Relaxed structures from a DFT study of a Si dangling bond (backed by three O) near the interface of SiO2 on Si(111)

They can include metastable forms and reference structures, such as a clean host or a free molecule. Learned potentials proposed many of the starting structures, and made any amorphous part.

A periodic cell (H5O85Si182, charge +1), relaxed in HSE06:
272
Lattice="11.5491 0 0 0 13.3358 0 -0.2515 0.7446 30.4363" pbc="T T T"
Si 9.575 3.588 0.557
Si 7.605 0.202 0.663
Si 0.025 6.907 0.723
Si 3.755 6.92 0.746
Si 1.861 10.287 0.735
Si 5.608 10.345 0.681
Si 9.61 10.274 0.65
Si 11.477 0.298 0.765
Si 1.968 3.482 0.833
Si 7.613 6.848 0.836
Si 3.811 0.414 0.853
Si 5.685 3.602 0.858
Si 7.603 9.175 1.318
Si 7.66 2.461 1.403
Si 11.475 2.517 1.505
Si 1.887 5.746 1.52
Si 9.611 5.792 1.457
Si 11.498 9.142 1.487
Si 3.761 9.15 1.508
Si 1.879 12.524 1.475
Si 5.686 12.517 1.541
Si 9.552 12.481 1.469
Si 5.663 5.822 1.597
Si 3.836 2.519 1.822
Si 7.622 9.165 3.732
Si 7.654 2.473 3.794
Si 9.586 5.801 3.821
Si 11.479 9.146 3.838
Si 1.86 12.5 3.841
Si 9.552 12.485 3.829
Si 11.475 2.501 3.866
Si 1.869 5.79 3.876
Si 5.688 5.828 3.924
Si 3.78 9.153 3.859
Si 5.697 12.495 3.887
Si 3.8 2.497 4.099
Si 9.555 1.369 4.628
Si 7.645 4.7 4.597
Si 1.852 8.029 4.62
Si 9.534 8.041 4.578
Si 5.72 8.067 4.627
Si 3.767 11.377 4.648
Si 7.63 11.361 4.606
Si 11.477 11.376 4.61
Si 1.829 1.365 4.686
Si 5.754 1.367 4.691
Si 3.779 4.736 4.744
Si 11.484 4.709 4.662
Si 1.831 1.36 7.033
Si 5.732 1.362 7.03
Si 9.55 1.372 6.987
Si 7.641 4.71 6.956
Si 11.48 4.713 7.005
Si 1.853 8.037 6.972
Si 9.542 8.041 6.953
Si 5.716 8.059 6.984
Si 3.769 11.374 7.005
Si 7.633 11.362 6.968
Si 11.47 11.374 6.968
Si 3.78 4.725 7.063
Si 7.643 0.238 7.78
Si 11.452 0.245 7.794
Si 3.777 0.262 7.79
Si 1.845 3.595 7.785
Si 5.726 3.6 7.762
Si 9.549 3.6 7.758
Si 7.627 6.929 7.765
Si 11.471 6.942 7.758
Si 3.783 6.954 7.778
Si 1.832 10.254 7.758
Si 5.705 10.273 7.775
Si 9.552 10.257 7.762
Si 1.847 3.597 10.124
Si 5.73 3.599 10.101
Si 9.549 3.611 10.105
Si -0.068 6.943 10.117
Si 3.779 6.939 10.121
Si 7.625 6.933 10.131
Si 1.821 10.245 10.11
Si 5.703 10.268 10.129
Si 9.551 10.263 10.127
Si 7.629 13.576 10.127
Si 11.445 13.58 10.148
Si 3.769 0.262 10.151
Si 3.795 2.515 10.872
Si 7.644 2.468 10.877
Si 11.457 2.486 10.873
Si 1.856 5.82 10.898
Si 5.691 5.81 10.901
Si 9.562 5.837 10.897
Si 3.759 9.161 10.875
Si 7.63 9.16 10.914
Si 1.828 12.457 10.891
Si 5.698 12.483 10.924
Si 11.451 9.144 10.952
Si 9.522 12.471 10.958
Si -0.084 2.49 13.209
Si 3.807 2.542 13.212
Si 7.658 2.465 13.218
Si 3.748 9.156 13.211
Si 1.812 12.438 13.237
Si 1.865 5.815 13.254
Si 5.684 5.798 13.257
Si 9.579 5.847 13.251
Si 11.432 9.135 13.331
Si 7.631 9.164 13.275
Si 5.686 12.487 13.282
Si 9.491 12.48 13.327
Si 1.878 1.37 13.82
Si 7.658 4.698 13.923
Si 5.68 8.046 13.933
Si 5.706 1.405 13.987
Si -0.058 4.699 14.021
Si 1.85 8.03 14.033
Si 3.754 11.356 14.023
Si 9.572 1.386 14.077
Si 3.76 4.729 14.148
Si 11.406 11.369 14.089
Si 9.496 8.029 14.17
Si 7.564 11.355 14.159
Si 1.925 1.343 16.1
Si 7.688 4.66 16.234
Si 5.67 8.04 16.246
Si 5.705 1.412 16.32
Si -0.021 4.698 16.372
Si 1.859 8.024 16.38
Si 3.709 11.335 16.37
Si 9.612 1.404 16.455
Si 11.329 11.358 16.456
Si 3.766 4.734 16.579
Si 9.45 7.978 16.586
Si 7.49 11.337 16.566
Si 0.068 13.623 17.046
Si 3.794 13.582 17.001
Si 1.836 3.443 17.135
Si 5.784 3.638 17.111
Si 7.422 6.791 17.143
Si 1.732 10.258 17.071
Si 7.611 13.649 17.091
Si 9.607 3.662 17.209
Si -0.059 6.918 17.158
Si 3.829 7.039 17.277
Si 5.519 10.138 17.278
Si 9.399 10.219 17.37
H 3.755 13.64 18.48
O 0.548 0.476 18.628
O 7.479 0.579 18.71
O 1.647 2.966 18.729
O 6.087 3.863 18.727
O 6.852 6.465 18.683
O 1.644 10.247 18.705
O 9.724 3.868 18.855
O 4.096 7.409 18.889
O 5.233 9.804 18.896
O 9.287 10.171 19.032
Si 1.258 1.615 19.523
Si 0.157 6.777 19.477
Si 6.523 5.156 19.603
Si 4.515 8.674 19.844
H 1.194 5.793 19.866
O 10.247 6.231 20.027
O 0.588 8.234 20.106
Si 1.603 9.505 20.121
Si 8.073 13.558 20.138
O 9.636 0.568 20.249
Si 9.487 4.795 20.169
O 2.55 0.981 20.281
O 7.899 4.898 20.396
O 7.903 11.979 20.4
O 3.125 9.153 20.523
Si 8.742 10.602 20.491
O 0.235 1.934 20.73
O 5.297 5.338 20.66
O 5.492 8.39 21.135
O 7.33 1.147 21.223
O 7.76 9.548 21.195
O 1.079 10.603 21.174
Si 10.716 0.915 21.381
O 10.034 4.125 21.516
O 9.999 10.749 21.486
O 4.76 1.253 21.571
Si 3.183 1.359 21.696
O -0.107 12.889 21.86
Si -0.126 11.278 21.969
O 2.729 2.84 22.153
Si 6.547 9.106 22.152
Si 6.159 0.922 22.281
Si 5.23 5.426 22.267
O 10.105 1.747 22.633
O 1.484 6.795 22.603
O 6.686 5.953 22.684
O 6.178 12.726 22.707
Si 10.421 3.331 22.839
O 4.019 6.381 22.798
O 2.655 13.667 22.903
O 5.15 3.985 23.009
H 0.642 7.082 22.954
O 5.801 10.277 23.003
O 0.426 3.562 23.128
O 7.19 8.27 23.401
Si 1.96 3.396 23.462
O 0.1 10.839 23.512
O 6.373 1.785 23.612
Si 2.627 6.287 23.626
Si 6.002 11.631 23.837
Si 7.069 6.784 23.996
O 2.527 4.741 24.055
Si 5.92 3.209 24.193
O 9.705 3.9 24.152
Si 1.942 0.736 24.266
O 0.38 13.662 24.497
O 2.158 2.261 24.625
O 8.439 6.202 24.651
O 4.678 12.012 24.722
O 7.223 3.92 24.793
Si 0.861 10.394 24.828
O 2.472 10.657 24.836
O 7.262 11.676 24.856
O 5.83 6.559 25.04
Si 8.635 4.638 25.076
O 2.421 7.024 25.062
O 0.631 8.868 25.181
O 4.902 2.996 25.428
Si 3.398 11.719 25.609
O 2.361 13.104 25.634
Si 0.516 12.949 25.938
O 0.309 11.387 26.019
Si 1.474 7.816 26.094
Si 7.5 11.91 26.444
O 9.072 4.535 26.628
Si 5.775 6.306 26.639
O 0.304 7.076 26.946
O 8.921 11.258 26.871
O 7.454 13.466 26.858
Si 5.141 3.346 26.99
O 5.921 4.762 27.084
O 7.033 7.163 27.125
O -0.147 13.741 27.109
O 2.427 8.521 27.193
O 6.307 11.157 27.201
O 3.725 11.461 27.15
O 4.383 6.804 27.255
O 5.969 2.153 27.67
O 10.966 3.026 27.671
O 3.734 3.465 27.743
O 10.624 9.349 27.738
O 8.555 2.269 27.826
Si 9.459 3.59 27.882
Si 7.296 1.298 27.967
O 1.711 1.869 27.981
Si 3.725 8.038 28.039
Si 4.979 10.826 28.012
Si 0.133 1.662 28.125
O 9.448 7.04 28.096
Si 10.89 7.766 28.067
O 4.792 9.239 28.053
Si 9.329 10.27 28.091
Si 7.966 7.648 28.314
O 8.092 9.256 28.341
Si 2.791 2.736 28.813
O 9.329 4.311 29.324
O 9.544 11.127 29.435
O 11.187 1.144 29.548
O 0.004 7.625 29.52
O 3.364 7.619 29.536
O 5.061 11.392 29.502
O 7.249 14.044 29.461
O 3.595 1.645 29.698
O 2.005 3.867 29.667
O 7.254 7.196 29.669
H 1.62 11.014 29.677
H 5.252 4.359 29.818

A periodic cell (H5O85Si182, net moment 1 μB), relaxed in HSE06:
272
Lattice="11.5491 0 0 0 13.3358 0 -0.2515 0.7446 30.4363" pbc="T T T"
Si 9.545 3.623 0.56
Si 7.606 0.21 0.656
Si 11.441 0.289 0.706
Si 0.027 6.905 0.738
Si 3.755 6.937 0.739
Si 1.849 10.283 0.735
Si 5.601 10.338 0.692
Si 9.584 10.263 0.676
Si 3.778 0.397 0.795
Si 1.957 3.458 0.754
Si 5.676 3.603 0.835
Si 7.617 6.86 0.855
Si 7.649 2.468 1.405
Si 7.586 9.174 1.356
Si 1.848 12.526 1.45
Si 11.459 2.513 1.452
Si 1.895 5.725 1.488
Si 9.609 5.806 1.486
Si 11.489 9.142 1.496
Si 3.749 9.157 1.525
Si 5.67 12.526 1.51
Si 9.539 12.477 1.476
Si 5.659 5.823 1.586
Si 3.82 2.506 1.765
Si 7.646 2.476 3.792
Si 11.47 2.498 3.826
Si 9.585 5.804 3.841
Si 11.475 9.145 3.844
Si 7.615 9.163 3.756
Si 1.846 12.502 3.82
Si 9.546 12.484 3.831
Si 1.871 5.779 3.851
Si 5.683 5.826 3.916
Si 3.773 9.155 3.869
Si 5.689 12.501 3.862
Si 3.79 2.491 4.052
Si 9.554 1.371 4.615
Si 7.639 4.701 4.601
Si 1.848 8.019 4.614
Si 9.531 8.044 4.595
Si 5.71 8.062 4.635
Si 3.759 11.386 4.637
Si 7.619 11.367 4.605
Si 11.473 11.376 4.611
Si 1.822 1.367 4.666
Si 5.743 1.369 4.677
Si 3.776 4.725 4.73
Si 11.488 4.7 4.652
Si 1.832 1.362 7.02
Si 5.728 1.364 7.019
Si 9.552 1.371 6.976
Si 7.639 4.709 6.961
Si 11.485 4.705 6.998
Si 1.853 8.029 6.967
Si 9.543 8.042 6.966
Si 5.712 8.056 6.989
Si 3.768 11.38 6.996
Si 7.629 11.364 6.967
Si 11.471 11.374 6.968
Si 3.78 4.716 7.054
Si 7.642 0.242 7.775
Si 11.454 0.247 7.79
Si 3.778 0.265 7.788
Si 1.847 3.59 7.792
Si 5.725 3.597 7.766
Si 9.551 3.595 7.755
Si 3.781 6.946 7.779
Si 7.625 6.929 7.772
Si 11.474 6.935 7.759
Si 1.836 10.251 7.751
Si 5.701 10.274 7.774
Si 9.551 10.261 7.766
Si 1.852 3.593 10.136
Si 5.733 3.596 10.108
Si 9.553 3.601 10.102
Si -0.061 6.935 10.118
Si 3.783 6.934 10.123
Si 7.625 6.932 10.137
Si 1.831 10.243 10.105
Si 5.706 10.271 10.13
Si 9.556 10.265 10.131
Si 7.633 13.577 10.124
Si 11.452 13.581 10.146
Si 3.779 0.265 10.152
Si -0.089 2.482 10.887
Si 3.802 2.514 10.89
Si 7.647 2.465 10.887
Si 1.863 5.817 10.912
Si 5.693 5.806 10.912
Si 9.564 5.827 10.886
Si -0.088 9.141 10.945
Si 3.766 9.157 10.879
Si 7.633 9.162 10.917
Si 1.838 12.459 10.885
Si 5.707 12.484 10.935
Si 9.528 12.475 10.962
Si -0.082 2.484 13.228
Si 3.819 2.54 13.236
Si 7.663 2.46 13.233
Si 9.583 5.83 13.232
Si 3.762 9.153 13.217
Si 1.83 12.442 13.229
Si 1.877 5.814 13.271
Si 5.688 5.794 13.269
Si -0.1 9.131 13.321
Si 7.64 9.165 13.277
Si 5.706 12.486 13.299
Si 9.504 12.483 13.334
Si 1.886 1.369 13.838
Si 7.663 4.693 13.932
Si 5.694 8.043 13.944
Si 5.717 1.401 14.023
Si -0.055 4.7 14.022
Si 1.865 8.032 14.05
Si 3.766 11.357 14.024
Si 9.572 1.384 14.112
Si 9.511 8.011 14.132
Si 11.429 11.369 14.068
Si 3.768 4.726 14.181
Si 7.588 11.352 14.184
Si 1.929 1.346 16.12
Si 7.691 4.657 16.245
Si 5.689 8.042 16.259
Si 5.715 1.412 16.365
Si -0.021 4.712 16.368
Si 1.878 8.035 16.402
Si 3.734 11.343 16.369
Si 11.37 11.362 16.424
Si 9.605 1.407 16.501
Si 9.473 7.945 16.526
Si 3.769 4.735 16.624
Si 7.543 11.331 16.601
Si 3.797 13.583 17.025
Si 1.812 3.45 17.149
Si 1.761 10.273 17.092
Si 0.069 13.623 17.058
Si 5.796 3.643 17.153
Si 9.614 3.678 17.231
Si 7.444 6.789 17.151
Si -0.042 6.926 17.169
Si 7.61 13.641 17.167
Si 3.85 7.053 17.303
Si 5.552 10.154 17.27
Si 9.483 10.165 17.306
H 3.743 13.619 18.504
O 0.543 0.46 18.637
O 1.524 2.993 18.726
O 6.907 6.468 18.701
O 1.646 10.302 18.723
O 7.437 0.523 18.791
O 6.132 3.881 18.76
O 9.726 3.909 18.869
O 4.136 7.447 18.904
O 5.245 9.849 18.882
O 9.536 9.961 18.952
Si 1.198 1.631 19.543
Si 0.172 6.819 19.5
Si 6.558 5.176 19.645
Si 4.54 8.729 19.85
H 1.217 5.841 19.875
O 10.264 6.265 20.043
O 0.608 8.281 20.107
Si 1.616 9.559 20.147
O 7.975 11.681 20.106
Si 9.521 4.82 20.204
Si 8.03 13.287 20.162
O 2.542 1.096 20.26
Si 8.899 10.386 20.375
O 9.541 13.794 20.353
O 7.929 4.913 20.452
O 3.144 9.194 20.517
O 0.132 1.899 20.72
O 5.313 5.377 20.671
O 7.986 9.243 21.049
O 5.534 8.495 21.13
O 1.116 10.643 21.222
Si 10.644 0.89 21.44
O 10.055 10.716 21.43
O 7.195 13.821 21.399
O 4.76 1.389 21.549
O 10.122 4.146 21.522
Si 3.164 1.462 21.695
O -0.151 12.894 21.94
Si 6.714 9.156 22.047
Si -0.117 11.284 22.019
O 2.712 2.956 22.133
Si 5.19 5.508 22.28
Si 6.026 0.879 22.395
O 1.39 6.822 22.602
O 6.311 10.616 22.613
O 10.029 1.773 22.656
O 6.636 6.087 22.68
O 3.942 6.437 22.763
O 2.638 13.773 22.841
Si 10.429 3.341 22.871
H 0.615 7.235 22.982
O 5.119 4.101 23.07
O 0.421 3.446 23.241
O 5.582 12.971 23.29
O 6.59 2.002 23.391
O 7.114 8.395 23.44
Si 1.982 3.386 23.52
O 0.011 10.827 23.549
Si 2.555 6.336 23.617
Si 6.043 11.563 23.887
Si 7.029 6.887 24.009
Si 5.986 3.274 24.148
O 9.685 4.005 24.124
O 2.451 4.801 24.071
Si 2.26 0.699 24.401
O 8.425 6.319 24.63
O 2.33 2.288 24.651
O 0.745 13.582 24.678
O 7.217 4.058 24.806
O 4.822 11.051 24.803
O 7.334 11.755 24.861
O 2.375 7.135 25.023
Si 0.722 10.57 24.961
O 2.301 10.871 24.951
Si 8.64 4.755 25.065
O 5.806 6.628 25.059
O 0.587 9.008 25.292
O 3.301 13.243 25.346
O 5.014 2.861 25.368
Si 3.546 11.661 25.581
Si 11.1 13.048 25.642
Si 1.472 7.928 26.1
O 0.015 11.53 26.052
Si 7.538 11.982 26.453
O 9.09 4.646 26.614
Si 5.735 6.274 26.642
O 7.518 13.546 26.846
Si 5.086 3.26 26.932
O 8.937 11.302 26.905
O 5.793 4.713 27.035
O 0.343 7.13 26.969
O 10.978 13.948 26.971
O 7.042 7.026 27.173
O 2.469 8.585 27.194
O 3.763 11.452 27.174
O 4.368 6.807 27.278
O 6.363 11.263 27.264
O 3.636 3.326 27.611
O 5.918 2.133 27.72
O 8.483 2.414 27.815
O 10.933 3.147 27.793
O 10.628 9.374 27.796
O 1.571 1.782 27.935
Si 9.422 3.708 27.893
Si 7.301 1.355 27.963
Si 3.762 8.088 28.027
O 4.886 9.236 28.026
Si 5.016 10.841 28.002
Si -0.025 1.662 28.053
O 9.471 7.053 28.099
Si 10.907 7.789 28.081
Si 9.31 10.274 28.093
Si 7.975 7.63 28.302
O 8.071 9.239 28.25
Si 2.692 2.642 28.713
O 9.234 4.426 29.337
O 7.308 0.745 29.455
O 11.096 1.097 29.501
O 0.006 7.622 29.542
O 3.386 7.694 29.535
O 9.472 11.097 29.468
O 5.071 11.353 29.522
O 3.511 1.583 29.635
O 1.988 3.818 29.598
O 7.289 7.232 29.69
H 1.612 10.99 29.68
H 5.265 4.362 29.792

A periodic cell (H5O85Si182, charge -1), relaxed in HSE06:
272
Lattice="11.5491 0 0 0 13.3358 0 -0.2515 0.7446 30.4363" pbc="T T T"
Si 9.559 3.614 0.548
Si 7.612 0.209 0.654
Si 11.456 0.288 0.679
Si 0.03 6.898 0.738
Si 3.757 6.937 0.736
Si 1.858 10.282 0.73
Si 5.614 10.34 0.679
Si 9.597 10.268 0.679
Si 3.787 0.4 0.798
Si 1.964 3.461 0.764
Si 5.68 3.601 0.842
Si 7.623 6.846 0.854
Si 7.597 9.168 1.343
Si 7.658 2.468 1.4
Si 11.468 2.505 1.449
Si 1.856 12.525 1.444
Si 1.901 5.726 1.496
Si 9.615 5.796 1.487
Si 11.499 9.138 1.492
Si 3.761 9.158 1.516
Si 5.678 12.525 1.51
Si 9.553 12.483 1.471
Si 5.661 5.821 1.588
Si 3.826 2.505 1.775
Si 7.622 9.16 3.745
Si 7.654 2.474 3.787
Si 11.477 2.495 3.822
Si 9.591 5.8 3.84
Si 11.483 9.142 3.84
Si 1.854 12.5 3.814
Si 9.553 12.485 3.825
Si 1.877 5.779 3.855
Si 5.688 5.825 3.917
Si 3.781 9.154 3.862
Si 5.696 12.499 3.86
Si 3.797 2.49 4.059
Si 9.561 1.371 4.615
Si 7.645 4.698 4.601
Si 1.856 8.019 4.614
Si 9.538 8.041 4.59
Si 5.718 8.062 4.632
Si 3.765 11.384 4.635
Si 7.627 11.364 4.599
Si 11.48 11.375 4.607
Si 1.828 1.363 4.665
Si 5.751 1.367 4.676
Si 3.782 4.724 4.734
Si 11.494 4.696 4.652
Si 1.836 1.359 7.018
Si 5.734 1.362 7.018
Si 9.558 1.37 6.974
Si 7.644 4.707 6.959
Si 11.49 4.703 6.998
Si 1.859 8.029 6.966
Si 9.548 8.04 6.962
Si 5.718 8.055 6.986
Si 3.774 11.377 6.993
Si 7.636 11.362 6.961
Si 11.476 11.372 6.964
Si 3.785 4.715 7.057
Si 7.648 0.239 7.773
Si 11.459 0.244 7.789
Si 3.783 0.263 7.786
Si 1.852 3.587 7.791
Si 5.73 3.595 7.766
Si 9.556 3.594 7.755
Si 3.787 6.945 7.779
Si 7.63 6.927 7.77
Si 11.479 6.934 7.757
Si 1.841 10.25 7.751
Si 5.708 10.274 7.772
Si 9.557 10.259 7.763
Si 1.856 3.589 10.134
Si 5.738 3.594 10.108
Si 9.557 3.6 10.102
Si -0.057 6.934 10.115
Si 3.787 6.932 10.122
Si 7.63 6.931 10.135
Si 1.835 10.242 10.103
Si 5.711 10.27 10.127
Si 9.56 10.264 10.128
Si 7.639 13.576 10.121
Si 11.455 13.579 10.144
Si 3.783 0.263 10.15
Si -0.086 2.48 10.888
Si 3.806 2.512 10.889
Si 7.652 2.463 10.889
Si 1.867 5.813 10.907
Si 5.698 5.805 10.911
Si 9.568 5.826 10.887
Si -0.085 9.139 10.944
Si 3.772 9.156 10.876
Si 7.638 9.161 10.916
Si 1.842 12.457 10.884
Si 5.713 12.484 10.932
Si 9.532 12.473 10.963
Si -0.08 2.482 13.228
Si 3.822 2.539 13.234
Si 7.667 2.458 13.235
Si 9.585 5.83 13.233
Si 3.766 9.152 13.213
Si 1.832 12.441 13.227
Si 1.88 5.81 13.265
Si 5.691 5.793 13.268
Si -0.098 9.129 13.32
Si 7.644 9.164 13.276
Si 5.712 12.486 13.295
Si 9.506 12.482 13.335
Si 1.889 1.368 13.836
Si 7.666 4.692 13.934
Si 5.697 8.042 13.943
Si 5.72 1.401 14.024
Si -0.052 4.699 14.022
Si 1.868 8.028 14.038
Si 3.772 11.358 14.017
Si 9.576 1.382 14.119
Si 9.513 8.01 14.136
Si 11.431 11.368 14.07
Si 3.77 4.725 14.18
Si 7.59 11.351 14.186
Si 1.931 1.345 16.117
Si 7.691 4.656 16.247
Si 5.69 8.041 16.258
Si 5.716 1.412 16.367
Si -0.019 4.712 16.368
Si 1.879 8.029 16.385
Si 3.74 11.345 16.358
Si 11.37 11.36 16.427
Si 9.608 1.405 16.51
Si 9.474 7.944 16.532
Si 3.769 4.734 16.622
Si 7.542 11.331 16.603
Si 3.797 13.582 17.024
Si 1.813 3.446 17.15
Si 1.768 10.267 17.067
Si 0.075 13.621 17.063
Si 5.796 3.644 17.157
Si 9.615 3.679 17.234
Si 7.442 6.787 17.154
Si -0.037 6.926 17.168
Si 7.609 13.641 17.173
Si 3.849 7.053 17.3
Si 5.55 10.152 17.271
Si 9.479 10.164 17.313
H 3.738 13.617 18.503
O 0.566 0.455 18.631
O 1.527 2.99 18.72
O 6.896 6.468 18.698
O 1.683 10.279 18.693
O 7.422 0.523 18.791
O 6.127 3.885 18.76
O 9.725 3.923 18.865
O 4.125 7.448 18.898
O 5.236 9.844 18.877
O 9.518 9.963 18.954
Si 0.167 6.831 19.503
Si 1.204 1.63 19.552
Si 6.551 5.179 19.653
H 1.2 5.844 19.887
Si 4.535 8.725 19.853
O 10.244 6.29 20.013
O 0.607 8.294 20.094
Si 1.618 9.572 20.135
O 7.963 11.688 20.105
Si 9.52 4.837 20.203
Si 8.021 13.296 20.169
O 2.547 1.106 20.268
O 9.534 13.8 20.334
O 7.927 4.919 20.448
Si 8.892 10.398 20.386
O 3.141 9.193 20.52
O 0.118 1.905 20.701
O 5.308 5.376 20.679
O 5.535 8.477 21.119
O 7.973 9.255 21.051
O 1.105 10.689 21.155
Si 10.632 0.897 21.435
O 10.056 10.725 21.421
O 7.185 13.843 21.395
O 10.14 4.189 21.516
O 4.754 1.396 21.555
Si 3.156 1.46 21.721
O -0.155 12.904 21.914
Si -0.112 11.296 22.018
O 2.708 2.962 22.143
Si 6.703 9.152 22.051
Si 5.18 5.501 22.294
Si 6.013 0.874 22.405
O 9.993 1.809 22.609
O 1.373 6.83 22.619
O 6.262 10.595 22.615
O 6.629 6.08 22.687
O 3.931 6.428 22.771
Si 10.425 3.355 22.861
O 2.627 13.775 22.85
H 0.665 7.351 22.999
O 5.117 4.092 23.076
O 0.414 3.45 23.227
O 5.567 12.952 23.27
O 6.569 1.987 23.415
O 7.117 8.386 23.434
Si 1.971 3.375 23.535
O 0.068 10.763 23.5
Si 2.541 6.336 23.63
Si 6.005 11.548 23.895
Si 7.027 6.883 24.015
O 9.678 4.027 24.105
O 2.434 4.801 24.078
Si 5.978 3.268 24.163
Si 2.183 0.673 24.418
O 8.416 6.317 24.646
O 2.304 2.276 24.659
O 0.7 13.538 24.654
O 7.214 4.055 24.808
O 4.778 11.051 24.805
O 7.301 11.723 24.852
O 2.37 7.148 25.028
Si 0.669 10.614 24.99
O 2.269 10.861 25.004
Si 8.639 4.748 25.07
O 5.802 6.635 25.065
O 0.563 9.023 25.302
O 3.286 13.253 25.342
O 5.006 2.886 25.391
Si 10.802 13.078 25.481
Si 3.506 11.677 25.594
O -0.095 11.551 26.007
Si 1.457 7.955 26.094
Si 7.551 11.977 26.431
O 9.095 4.624 26.615
Si 5.738 6.293 26.65
O 8.906 11.259 26.926
O 7.473 13.532 26.857
Si 5.096 3.282 26.952
O 0.346 7.128 26.972
O 11.027 13.904 26.951
O 5.813 4.735 27.051
O 7.035 7.07 27.176
O 2.457 8.59 27.203
O 6.368 11.245 27.246
O 3.763 11.473 27.189
O 4.368 6.819 27.283
O 3.654 3.365 27.643
O 5.928 2.157 27.74
O 8.49 2.398 27.833
O 10.953 3.123 27.79
O 10.632 9.361 27.831
O 1.595 1.795 27.948
Si 9.449 3.676 27.885
Si 7.299 1.348 27.962
Si -0.008 1.611 27.998
Si 3.751 8.099 28.027
Si 5.022 10.853 27.99
O 9.47 7.039 28.097
Si 10.908 7.776 28.082
O 4.872 9.248 28.051
Si 9.319 10.271 28.114
Si 7.981 7.625 28.32
O 8.089 9.231 28.347
Si 2.696 2.658 28.719
O 9.257 4.411 29.332
O 7.299 0.742 29.462
O 11.124 1.098 29.492
O 0.005 7.589 29.548
O 3.38 7.688 29.538
O 9.499 11.114 29.481
O 5.092 11.367 29.518
O 2.003 3.837 29.615
O 3.528 1.608 29.651
O 7.294 7.181 29.7
H 1.618 10.988 29.677
H 5.261 4.364 29.801
